Relaxed structures from a DFT study of a regular Si-N bond near the interface of nitrided SiO2 on the polar faces of 4H-SiC

They can include metastable forms and reference structures, such as a clean host or a free molecule. Learned potentials proposed many of the starting structures, and made any amorphous part.

A reaction's end (C83H5N13O62Si122), relaxed in r2SCAN:
285
Lattice="11.0972 0 0 -0.4268 11.089 0 -0.4669 -0.38 26.8402" pbc="T T T"
C 7.989 0.698 0.55
C 2.025 2.057 0.713
C 3.284 7.288 0.7
C 0.207 7.947 0.692
C 10.128 2.937 0.798
C 6.34 6.513 0.759
N 5.003 1.375 0.923
C 1.213 5.057 0.864
N 8.373 8.783 0.888
N 5.404 9.564 0.867
N 2.448 10.247 0.941
N 10.542 10.968 0.898
N 7.093 3.605 0.971
N 4.191 4.282 0.972
N 9.248 5.822 1.008
Si 9.729 1.132 1.312
Si 5.026 7.851 1.282
Si 1.992 8.549 1.337
Si 10.044 9.287 1.298
Si 7.103 10.004 1.256
Si 1.575 0.322 1.36
Si 6.679 1.899 1.351
Si 3.756 2.586 1.362
Si 0.762 3.33 1.425
Si 8.774 4.133 1.431
Si 5.84 4.774 1.436
Si 2.942 5.513 1.427
Si 8.047 7.074 1.406
Si 4.137 10.755 1.361
Si -0.16 6.248 1.468
C 1.575 0.375 3.249
C 9.681 1.131 3.214
C 6.707 1.853 3.241
C 4.991 7.77 3.198
C 1.989 8.495 3.232
C 10.122 9.236 3.211
C 7.126 10.025 3.185
C 4.139 10.73 3.248
C 3.71 2.588 3.258
C 0.743 3.331 3.292
C 8.828 4.085 3.298
C 5.853 4.825 3.301
C 2.879 5.561 3.294
C -0.122 6.284 3.318
C 7.977 7.054 3.279
Si 8.834 10.483 3.845
Si 6.273 0.137 3.877
Si 3.284 0.866 3.89
Si 0.297 1.602 3.884
Si 8.404 2.35 3.888
Si 5.423 3.086 3.897
Si 2.45 3.826 3.912
Si 10.544 4.558 3.921
Si 7.553 5.325 3.92
Si 4.58 6.06 3.904
Si 1.588 6.783 3.908
Si 9.687 7.535 3.905
Si 6.696 8.294 3.86
Si 3.707 9.003 3.864
Si 0.718 9.736 3.873
C 6.271 0.134 5.778
C 3.286 0.87 5.784
C 0.296 1.603 5.775
C 8.407 2.347 5.78
C 5.427 3.09 5.786
C 2.443 3.831 5.795
C 10.544 4.565 5.8
C 7.552 5.321 5.801
C 4.575 6.06 5.792
C 1.583 6.787 5.797
C 9.683 7.533 5.791
C 6.69 8.278 5.768
C 3.707 9 5.772
C 0.722 9.732 5.771
C 8.831 10.476 5.752
Si 1.577 0.367 6.394
Si 9.684 1.106 6.389
Si 6.701 1.856 6.411
Si 3.723 2.597 6.408
Si 0.731 3.331 6.404
Si 8.828 4.08 6.403
Si 5.847 4.82 6.418
Si 2.872 5.559 6.413
Si -0.133 6.3 6.408
Si 7.973 7.046 6.415
Si 4.989 7.78 6.415
Si 2.003 8.509 6.419
Si 10.112 9.254 6.407
Si 7.123 9.994 6.402
Si 4.137 10.725 6.408
C 1.579 0.361 8.274
C 9.683 1.1 8.268
C 6.699 1.859 8.301
C 3.727 2.601 8.287
C 0.73 3.334 8.285
C 8.82 4.086 8.276
C 5.841 4.819 8.308
C 2.873 5.559 8.293
C -0.139 6.305 8.284
C 7.974 7.041 8.309
C 4.986 7.773 8.309
C 2 8.507 8.318
C 10.113 9.256 8.301
C 7.12 9.99 8.296
C 4.134 10.723 8.306
Si -0.123 -0.109 8.927
Si 7.978 0.625 8.927
Si 4.99 1.363 8.935
Si 2.029 2.076 8.882
Si 10.086 2.834 8.86
Si 7.123 3.589 8.932
Si 4.138 4.324 8.948
Si 1.158 5.094 8.887
Si 9.261 5.802 8.93
Si 6.265 6.543 8.944
Si 0.286 8.018 8.948
Si 8.405 8.769 8.936
Si 5.413 9.491 8.944
Si 2.424 10.232 8.949
Si 3.282 7.275 8.957
C 2.038 2.066 10.742
C 10.077 2.832 10.708
C 1.159 5.106 10.749
C -0.117 -0.1 10.831
C 7.976 0.628 10.823
C 4.983 1.364 10.83
C 7.128 3.594 10.827
C 9.264 5.798 10.833
C 6.267 6.542 10.843
C 8.406 8.775 10.831
C 5.405 9.48 10.846
C 4.139 4.326 10.861
C 3.271 7.266 10.867
C 0.273 8.014 10.859
C 2.417 10.226 10.859
Si 0.725 3.333 11.14
Si 9.696 1.138 11.423
Si 6.69 1.869 11.438
Si 8.855 4.06 11.431
Si 7.983 7.045 11.44
Si 1.583 0.391 11.493
Si 3.696 2.597 11.463
Si 5.858 4.819 11.486
Si 2.835 5.537 11.499
Si -0.127 6.273 11.491
Si 4.977 7.747 11.499
Si 1.977 8.495 11.489
Si 10.111 9.278 11.472
Si 7.11 9.995 11.453
Si 4.132 10.724 11.46
C 0.724 3.325 12.862
C 9.706 1.16 13.316
C 6.672 1.879 13.309
C 8.887 4.044 13.345
C 7.992 7.056 13.306
C 7.1 10.003 13.341
C 4.128 10.713 13.35
C 3.678 2.608 13.377
C 5.9 4.829 13.407
C 2.811 5.497 13.448
C 4.957 7.718 13.427
C 1.96 8.49 13.373
C 10.104 9.311 13.38
C 1.583 0.415 13.48
C -0.134 6.247 13.451
Si 6.247 0.155 13.946
Si 0.33 1.821 13.867
Si 8.396 2.353 13.918
Si 2.19 3.719 13.889
Si -0.397 4.367 13.89
Si 7.665 5.329 13.933
Si 3.676 8.989 13.933
Si 8.794 10.548 13.94
Si 3.324 0.885 14.009
Si 5.415 3.123 13.997
Si 9.673 7.583 13.959
Si 6.691 8.259 13.978
Si 4.543 5.956 14.075
Si 1.561 6.746 14.095
Si 0.706 9.752 14.066
C 0.638 3.229 15.17
O 7.999 5.45 15.544
H 6.71 8.254 15.459
O 3.635 0.969 15.636
O 8.384 2.188 15.558
O 3.482 8.988 15.558
O 8.553 10.737 15.578
N 6.3 0.401 15.692
O 4.556 5.665 15.719
N 9.517 7.785 15.671
N 5.38 3.094 15.764
N 0.722 9.477 15.819
N 1.636 6.864 15.866
Si 7.922 0.752 16.192
Si 5.057 1.452 16.301
H 0.572 3.164 16.25
Si 2.124 8.499 16.299
Si 9.031 6.322 16.439
H 1.961 4.506 16.516
Si 5.072 4.495 16.75
O 10.409 5.458 16.713
Si -0.624 8.799 16.701
H 2.125 4.438 17.235
Si 0.651 6.286 17.199
O 6.204 5.203 17.68
O 0.037 7.715 17.728
O 7.922 0.879 17.771
O 8.289 6.779 17.772
O 2.572 8.504 17.831
O 9.751 9.713 17.83
O 4.917 1.481 17.921
O 4.058 3.938 17.926
Si 6.927 6.371 18.523
O 1.174 5.737 18.662
O 6.01 7.699 18.683
O 0.336 0.656 18.797
Si 4.059 2.568 18.795
O 2.546 2.034 18.99
Si 10.038 10.501 19.208
Si 7.649 0.414 19.286
O 6.072 10.354 19.348
Si 2.495 8.903 19.38
O 2.143 10.48 19.442
Si 1.75 0.78 19.587
Si 5.575 8.847 19.744
O 9.048 -0.173 19.8
O 7.454 5.827 19.945
O 3.984 8.777 19.979
O 7.43 1.768 20.139
Si 0.686 6.451 20.064
O 1.451 7.903 20.128
O 10.146 6.279 20.151
O 4.676 2.754 20.261
O -0.356 9.833 20.546
Si 8.821 5.546 20.767
O 8.956 3.917 20.871
O 1.391 0.911 21.178
O 6.246 8.443 21.152
Si 7.951 2.729 21.349
O 1.197 5.698 21.407
Si 5.173 2.609 21.784
Si 0.216 10.692 21.823
O 6.584 3.395 21.935
O 5.492 1.071 22.191
O 8.575 6.141 22.239
O 7.595 10.436 22.154
O 8.687 1.842 22.493
Si 6.617 9.209 22.509
O 10.53 0.022 22.784
O 4.018 3.114 22.779
O 1.284 9.927 22.777
Si 8.978 0.329 23
Si 1.302 5.793 23.009
O 5.317 9.799 23.264
O 1.847 4.374 23.531
Si 7.73 6.62 23.506
O 2.357 6.929 23.457
O 7.358 8.178 23.464
Si 5.294 0.228 23.556
O 6.388 5.727 23.666
O -0.092 6.126 23.747
O 3.728 0.234 23.867
Si 3.193 3.667 24.044
Si 2.042 10.369 24.147
O 8.621 0.011 24.566
O 4.592 7.334 24.722
O 6.136 0.852 24.81
O 4.194 4.697 24.79
Si 5.295 5.875 24.837
O 8.632 6.531 24.823
Si 2.994 7.537 24.802
O 2.572 9.072 24.928
O 1.507 0.139 25.112
O 2.647 2.543 25.072
Si 10.124 6.049 25.102
O -0.055 2.16 25.205
O 8.268 2.363 25.348
Si 7.606 0.858 25.521
O 9.978 4.466 25.462
Si 1.423 1.656 25.677
Si 9.732 2.908 25.82
O 2.516 6.713 26.124
O -0.289 7.145 26.123
O 6.137 5.861 26.21
H 0.791 4.683 26.614

A reaction's end (C83H5N13O62Si122), relaxed in r2SCAN:
285
Lattice="11.0972 0 0 -0.4268 11.089 0 -0.4669 -0.38 26.8402" pbc="T T T"
C 7.963 0.69 0.533
C 2.011 2.058 0.7
C 3.268 7.291 0.722
C 0.189 7.949 0.711
C 10.109 2.931 0.78
C 1.196 5.056 0.85
C 6.33 6.509 0.77
N 4.987 1.368 0.912
N 8.36 8.779 0.884
N 5.389 9.556 0.86
N 2.432 10.24 0.936
N 10.526 10.964 0.885
N 7.078 3.6 0.959
N 4.178 4.278 0.966
N 9.237 5.821 1.004
Si 7.087 9.998 1.245
Si 1.56 0.318 1.344
Si 9.709 1.127 1.291
Si 6.663 1.893 1.339
Si 5.015 7.847 1.284
Si 1.976 8.547 1.35
Si 10.029 9.286 1.299
Si 3.742 2.581 1.351
Si 0.745 3.326 1.408
Si 8.761 4.128 1.419
Si 5.827 4.767 1.432
Si 2.928 5.507 1.42
Si 8.037 7.072 1.407
Si 4.123 10.749 1.351
Si -0.173 6.245 1.469
C 1.563 0.369 3.234
C 9.668 1.123 3.196
C 6.695 1.845 3.228
C 3.7 2.58 3.245
C 4.982 7.763 3.194
C 1.977 8.491 3.235
C 10.11 9.233 3.206
C 7.114 10.018 3.174
C 4.128 10.722 3.237
C 0.731 3.324 3.274
C 8.817 4.077 3.284
C 5.843 4.815 3.294
C 2.868 5.552 3.284
C -0.132 6.276 3.314
C 7.97 7.048 3.275
Si 8.822 10.477 3.834
Si 6.263 0.129 3.864
Si 3.273 0.858 3.876
Si 0.285 1.594 3.865
Si 8.393 2.341 3.872
Si 5.413 3.076 3.886
Si 2.44 3.816 3.897
Si 10.534 4.548 3.908
Si 7.545 5.317 3.909
Si 4.571 6.051 3.893
Si 1.579 6.775 3.9
Si 9.678 7.529 3.897
Si 6.687 8.288 3.851
Si 3.699 8.996 3.856
Si 0.706 9.732 3.866
C 8.823 10.466 5.738
C 6.266 0.123 5.764
C 3.28 0.857 5.769
C 0.288 1.591 5.755
C 8.401 2.334 5.764
C 5.423 3.077 5.773
C 2.438 3.817 5.778
C 10.538 4.551 5.784
C 7.549 5.31 5.786
C 4.572 6.048 5.777
C 1.579 6.775 5.785
C 9.678 7.523 5.779
C 6.685 8.27 5.755
C 3.703 8.99 5.759
C 0.715 9.723 5.759
Si 1.57 0.356 6.377
Si 9.679 1.093 6.374
Si 6.697 1.843 6.398
Si 3.719 2.582 6.391
Si 0.726 3.316 6.384
Si 8.823 4.065 6.384
Si 5.845 4.808 6.401
Si 2.869 5.545 6.394
Si -0.138 6.288 6.388
Si 7.967 7.036 6.398
Si 4.987 7.769 6.399
Si 1.999 8.499 6.401
Si 10.105 9.245 6.392
Si 7.118 9.984 6.39
Si 4.134 10.714 6.393
C 1.576 0.349 8.254
C 9.682 1.083 8.253
C 6.7 1.842 8.289
C 3.729 2.581 8.268
C 0.731 3.314 8.262
C 8.819 4.065 8.253
C 5.845 4.803 8.288
C 2.875 5.541 8.269
C -0.142 6.29 8.26
C 7.969 7.03 8.287
C 4.989 7.76 8.29
C 2.001 8.496 8.295
C 10.108 9.244 8.284
C 7.119 9.976 8.286
C 4.137 10.71 8.288
Si 10.088 2.816 8.839
Si -0.122 -0.124 8.914
Si 7.981 0.609 8.918
Si 4.993 1.345 8.923
Si 2.031 2.058 8.864
Si 7.124 3.571 8.914
Si 4.145 4.303 8.92
Si 1.158 5.073 8.854
Si 9.251 5.784 8.893
Si 6.265 6.528 8.927
Si 3.285 7.261 8.924
Si 0.284 8.007 8.917
Si 8.404 8.753 8.923
Si 5.414 9.477 8.931
Si 2.428 10.225 8.922
C 2.047 2.044 10.725
C 10.085 2.81 10.685
C 1.16 5.081 10.708
C -0.11 -0.12 10.822
C 7.986 0.609 10.817
C 4.992 1.34 10.822
C 7.133 3.57 10.809
C 4.157 4.297 10.824
C 9.246 5.775 10.78
C 6.268 6.523 10.829
C 3.28 7.25 10.824
C 0.276 8.002 10.818
C 8.409 8.755 10.821
C 5.41 9.463 10.836
C 2.428 10.225 10.824
Si 0.732 3.309 11.115
Si 9.709 1.12 11.417
Si 6.697 1.847 11.429
Si 3.706 2.575 11.446
Si 8.862 4.038 11.398
Si 2.854 5.508 11.426
Si -0.151 6.251 11.406
Si 7.983 7.021 11.424
Si 1.993 8.498 11.418
Si 7.116 9.976 11.448
Si 1.59 0.372 11.486
Si 5.87 4.797 11.468
Si 4.978 7.731 11.48
Si 10.116 9.256 11.458
Si 4.137 10.703 11.459
C 0.742 3.293 12.837
C 9.729 1.143 13.315
C 6.684 1.855 13.301
C 8.91 4.015 13.303
C 2.842 5.471 13.339
C -0.171 6.224 13.306
C 7.995 7.027 13.299
C 1.987 8.502 13.277
C 7.109 9.981 13.34
C 3.692 2.588 13.362
C 5.921 4.806 13.402
C 4.961 7.699 13.415
C 10.11 9.282 13.374
C 4.134 10.683 13.363
C 1.593 0.382 13.495
Si -0.367 4.365 13.837
Si 1.545 6.745 13.798
Si 0.362 1.815 13.879
Si 8.413 2.334 13.897
Si 2.212 3.721 13.851
Si 7.706 5.293 13.925
Si 9.679 7.55 13.937
Si 8.807 10.53 13.937
Si 6.255 0.134 13.953
Si 3.334 0.866 14.01
Si 5.428 3.099 13.987
Si 4.547 5.934 14.021
Si 6.698 8.232 13.969
Si 3.671 8.95 13.951
Si 0.727 9.683 14.05
C 0.733 3.295 15.156
H 1.441 6.696 15.222
O 8.398 2.185 15.538
O 8.154 5.347 15.52
H 6.716 8.217 15.451
O 3.644 0.953 15.639
O 3.485 8.885 15.589
O 8.554 10.729 15.571
N 6.307 0.397 15.703
O 4.5 5.631 15.681
N 9.552 7.703 15.666
N 5.386 3.081 15.756
N 0.752 9.263 15.771
Si 7.935 0.756 16.187
H 0.71 3.29 16.244
Si 5.058 1.447 16.315
Si 9.19 6.207 16.429
Si 2.199 8.613 16.549
H 2.973 6.383 16.649
Si 5.04 4.472 16.731
O -0.448 5.474 16.71
Si -0.608 8.718 16.709
N 2.211 6.931 17.026
Si 0.733 6.277 17.556
O 6.166 5.196 17.663
O 7.949 0.922 17.762
O 8.436 6.531 17.793
O -0.015 7.696 17.836
O 9.774 9.715 17.785
O 4.902 1.517 17.936
O 3.953 3.934 17.855
O 2.309 9.42 17.931
Si 7.013 6.298 18.499
O 6.236 7.72 18.595
O 0.628 0.447 18.776
Si 4.067 2.618 18.824
O 0.975 5.535 18.966
O 2.618 2.025 19.213
Si 10.154 10.453 19.178
Si 7.757 0.446 19.286
O 6.219 10.341 19.336
Si 2.538 9.058 19.489
Si 5.685 8.826 19.646
O 4.086 8.678 19.697
O 9.214 -0.041 19.754
Si 1.84 0.761 19.815
O 7.458 5.791 19.963
O 1.553 7.884 20.079
O 2.346 10.544 20.128
O 7.488 1.785 20.153
O 4.786 2.927 20.23
Si 0.663 6.496 20.242
O 10.115 6.436 20.348
O -0.344 9.748 20.555
Si 8.813 5.575 20.838
O 9.007 3.946 20.922
O 6.205 8.411 21.116
O 1.143 0.967 21.283
Si 8.007 2.738 21.373
O 1.202 5.763 21.556
Si 5.202 2.698 21.775
Si 0.141 10.629 21.861
O 6.648 3.406 21.983
O 7.516 10.453 22.076
O 5.45 1.138 22.155
O 8.503 6.127 22.307
O 8.74 1.813 22.493
Si 6.549 9.219 22.458
O 10.437 -0.175 22.841
O 4.027 3.215 22.76
O 1.246 9.897 22.8
Si 8.919 0.277 22.983
Si 1.284 5.833 23.144
O 5.243 9.832 23.183
Si 5.242 0.267 23.501
Si 7.667 6.662 23.544
O 2.339 6.982 23.537
O 7.285 8.216 23.451
O 1.827 4.409 23.642
O 6.332 5.757 23.686
O 3.673 0.282 23.793
O -0.137 6.157 23.813
Si 3.197 3.686 24.064
Si 2.021 10.393 24.137
O 8.515 -0.043 24.535
O 6.077 0.861 24.78
O 4.176 4.709 24.845
O 4.588 7.362 24.805
Si 5.269 5.89 24.878
O 8.572 6.599 24.864
Si 2.995 7.599 24.86
O 2.615 9.145 24.954
O 1.48 0.154 25.104
O 2.666 2.525 25.061
Si 10.049 6.066 25.143
O -0.057 2.2 25.191
O 8.252 2.327 25.325
Si 7.549 0.842 25.498
O 9.888 4.473 25.456
Si 1.415 1.672 25.664
Si 9.702 2.903 25.802
O 6.143 5.851 26.227
O 2.473 6.763 26.151
O -0.325 7.145 26.151
H 0.769 4.689 26.598

A reaction's end (C83H5N13O62Si122), relaxed in HSE06:
285
Lattice="11.0972 0 0 -0.4268 11.089 0 -0.4669 -0.38 26.8402" pbc="T T T"
C 7.994 0.697 0.564
C 2.031 2.06 0.728
C 3.287 7.292 0.711
C 0.204 7.944 0.699
C 10.13 2.936 0.82
C 6.337 6.516 0.768
N 5.007 1.375 0.947
C 1.214 5.058 0.884
N 8.373 8.784 0.911
N 5.406 9.564 0.892
N 10.545 10.967 0.919
N 7.095 3.606 0.993
N 4.194 4.282 0.995
N 9.247 5.822 1.031
N 2.45 10.246 0.963
Si 9.731 1.131 1.329
Si 5.026 7.853 1.306
Si 10.045 9.285 1.316
Si 7.104 10.004 1.276
Si 1.578 0.322 1.376
Si 6.683 1.899 1.368
Si 3.761 2.587 1.383
Si 0.766 3.33 1.442
Si 2.945 5.515 1.443
Si 8.046 7.074 1.423
Si 1.99 8.548 1.353
Si 4.139 10.756 1.384
Si 8.775 4.134 1.452
Si 5.842 4.775 1.454
Si -0.162 6.247 1.487
C 9.682 1.13 3.228
C 4.991 7.771 3.215
C 1.989 8.495 3.245
C 10.124 9.236 3.224
C 7.127 10.026 3.2
C 1.577 0.376 3.263
C 6.709 1.853 3.256
C 3.711 2.589 3.274
C 0.745 3.331 3.306
C 8.829 4.085 3.315
C 5.854 4.826 3.317
C 2.88 5.562 3.308
C -0.122 6.285 3.334
C 7.976 7.054 3.294
C 4.14 10.73 3.266
Si 6.274 0.137 3.89
Si 3.285 0.867 3.903
Si 0.298 1.602 3.895
Si 8.405 2.349 3.9
Si 5.425 3.087 3.909
Si 2.452 3.827 3.923
Si 10.545 4.558 3.933
Si 7.554 5.326 3.933
Si 4.581 6.061 3.917
Si 1.588 6.784 3.92
Si 9.686 7.535 3.917
Si 6.696 8.295 3.873
Si 3.707 9.003 3.877
Si 0.719 9.736 3.884
Si 8.836 10.483 3.857
C 6.272 0.134 5.787
C 3.287 0.87 5.793
C 0.297 1.603 5.783
C 8.408 2.347 5.789
C 5.429 3.09 5.794
C 2.444 3.831 5.803
C 10.545 4.565 5.809
C 7.553 5.321 5.81
C 4.577 6.06 5.8
C 1.584 6.787 5.806
C 9.683 7.533 5.799
C 6.69 8.279 5.777
C 3.707 9 5.78
C 0.723 9.732 5.779
C 8.832 10.475 5.759
Si 1.577 0.366 6.399
Si 9.685 1.105 6.394
Si 6.702 1.856 6.417
Si 3.724 2.597 6.412
Si 0.732 3.331 6.41
Si 8.828 4.081 6.407
Si 5.847 4.82 6.424
Si 2.873 5.56 6.418
Si -0.133 6.3 6.412
Si 7.974 7.047 6.421
Si 4.99 7.78 6.421
Si 2.003 8.509 6.425
Si 10.113 9.254 6.413
Si 7.124 9.995 6.408
Si 4.137 10.725 6.414
C 1.579 0.36 8.275
C 9.683 1.099 8.269
C 6.7 1.859 8.304
C 3.729 2.601 8.288
C 0.731 3.334 8.289
C 8.82 4.086 8.277
C 5.841 4.819 8.311
C 2.874 5.559 8.294
C -0.139 6.306 8.285
C 7.975 7.041 8.312
C 4.986 7.773 8.311
C 2 8.507 8.321
C 10.113 9.256 8.304
C 7.12 9.99 8.299
C 4.134 10.723 8.309
Si -0.122 -0.109 8.928
Si 7.978 0.625 8.927
Si 4.991 1.363 8.934
Si 2.031 2.074 8.88
Si 10.085 2.834 8.857
Si 7.124 3.59 8.931
Si 4.138 4.324 8.948
Si 1.159 5.095 8.885
Si 9.262 5.802 8.929
Si 6.266 6.543 8.944
Si 0.286 8.018 8.949
Si 8.406 8.769 8.936
Si 5.414 9.491 8.944
Si 2.424 10.231 8.949
Si 3.282 7.275 8.957
C 2.041 2.063 10.737
C 10.076 2.831 10.702
C 1.16 5.108 10.742
C -0.116 -0.101 10.828
C 7.976 0.628 10.819
C 4.984 1.363 10.827
C 7.128 3.594 10.822
C 9.265 5.798 10.828
C 6.268 6.541 10.839
C 8.407 8.776 10.826
C 5.405 9.479 10.842
C 4.14 4.326 10.857
C 3.272 7.265 10.863
C 0.272 8.014 10.855
C 2.417 10.225 10.856
Si 0.726 3.333 11.121
Si 9.697 1.137 11.416
Si 6.69 1.869 11.43
Si 8.856 4.059 11.423
Si 7.984 7.045 11.431
Si 7.11 9.995 11.445
Si 1.584 0.391 11.489
Si 3.696 2.597 11.456
Si 5.859 4.819 11.479
Si 2.835 5.536 11.493
Si -0.127 6.272 11.485
Si 4.977 7.746 11.493
Si 1.977 8.493 11.48
Si 10.11 9.278 11.466
Si 4.132 10.723 11.453
C 0.724 3.324 12.842
C 9.708 1.16 13.306
C 6.672 1.88 13.298
C 8.89 4.042 13.334
C 7.993 7.057 13.294
C 7.098 10.003 13.329
C 4.127 10.711 13.34
C 3.677 2.61 13.366
C 5.902 4.829 13.397
C 2.811 5.494 13.437
C -0.135 6.245 13.439
C 4.957 7.715 13.417
C 1.958 8.487 13.363
C 10.103 9.311 13.371
C 1.582 0.415 13.469
Si 0.332 1.822 13.847
Si 6.246 0.157 13.933
Si 8.396 2.351 13.904
Si 2.187 3.719 13.87
Si -0.395 4.365 13.872
Si 7.668 5.33 13.919
Si 9.674 7.581 13.947
Si 3.674 8.985 13.921
Si 8.791 10.548 13.928
Si 3.324 0.886 13.994
Si 5.414 3.123 13.986
Si 6.691 8.259 13.962
Si 4.543 5.952 14.062
Si 1.56 6.742 14.083
Si 0.706 9.748 14.052
C 0.647 3.233 15.143
H 6.712 8.258 15.442
O 8.384 2.188 15.542
O 8.005 5.451 15.526
O 3.478 8.978 15.542
O 3.636 0.972 15.617
O 8.544 10.739 15.562
N 6.297 0.407 15.675
O 4.554 5.658 15.703
N 9.518 7.783 15.658
N 5.378 3.096 15.751
N 0.722 9.468 15.799
N 1.634 6.856 15.853
Si 7.918 0.755 16.173
H 0.577 3.162 16.221
Si 5.054 1.456 16.283
Si 2.118 8.49 16.278
Si 9.034 6.32 16.424
H 1.906 4.488 16.527
Si 5.068 4.494 16.738
O 10.408 5.454 16.698
Si -0.616 8.791 16.685
H 2.091 4.457 17.247
Si 0.65 6.277 17.187
O 6.193 5.204 17.671
O 0.038 7.705 17.709
O 7.915 0.881 17.751
O 8.282 6.771 17.752
O 2.56 8.508 17.81
O 9.783 9.714 17.818
O 4.91 1.486 17.9
O 4.051 3.934 17.91
Si 6.927 6.366 18.512
O 1.162 5.736 18.657
O 6.015 7.694 18.682
O 0.327 0.668 18.797
Si 4.053 2.564 18.779
O 2.543 2.027 18.97
Si 10.042 10.503 19.198
Si 7.646 0.404 19.26
O 6.067 10.35 19.32
Si 2.486 8.903 19.357
O 2.128 10.476 19.428
Si 1.745 0.78 19.576
Si 5.568 8.849 19.727
O 9.038 -0.198 19.767
O 7.46 5.824 19.93
O 3.977 8.778 19.948
O 7.433 1.75 20.124
Si 0.68 6.454 20.057
O 1.443 7.905 20.107
O 10.143 6.27 20.152
O 4.661 2.735 20.251
O -0.358 9.855 20.548
O 8.948 3.903 20.848
Si 8.819 5.532 20.758
O 6.225 8.466 21.144
O 1.4 0.921 21.166
Si 7.943 2.719 21.328
O 1.191 5.722 21.411
Si 5.166 2.604 21.772
Si 0.217 10.716 21.821
O 6.576 3.391 21.901
O 5.49 1.075 22.204
O 8.569 6.106 22.236
O 7.622 10.425 22.151
O 8.668 1.842 22.485
Si 6.628 9.212 22.5
O 10.534 0.057 22.777
O 4.023 3.117 22.774
O 1.28 9.956 22.782
Si 8.979 0.337 22.997
Si 1.3 5.793 23.012
O 5.349 9.811 23.276
O 7.366 8.161 23.432
O 1.856 4.372 23.506
Si 7.736 6.607 23.5
O 2.345 6.927 23.476
Si 5.307 0.231 23.568
O 6.394 5.722 23.688
O -0.085 6.109 23.77
O 3.744 0.222 23.882
Si 3.197 3.671 24.035
Si 2.043 10.378 24.154
O 8.621 0.02 24.561
O 4.585 7.335 24.709
O 6.145 0.856 24.822
O 4.192 4.702 24.783
Si 5.29 5.88 24.844
O 8.641 6.537 24.816
Si 2.99 7.541 24.81
O 2.555 9.071 24.927
O 1.52 0.154 25.122
O 2.646 2.557 25.072
Si 10.125 6.048 25.119
O -0.046 2.175 25.231
O 8.281 2.359 25.369
Si 7.615 0.859 25.53
O 9.972 4.471 25.493
Si 1.432 1.668 25.69
Si 9.738 2.912 25.845
O 2.536 6.732 26.147
O -0.299 7.14 26.148
O 6.107 5.875 26.229
H 0.786 4.684 26.635
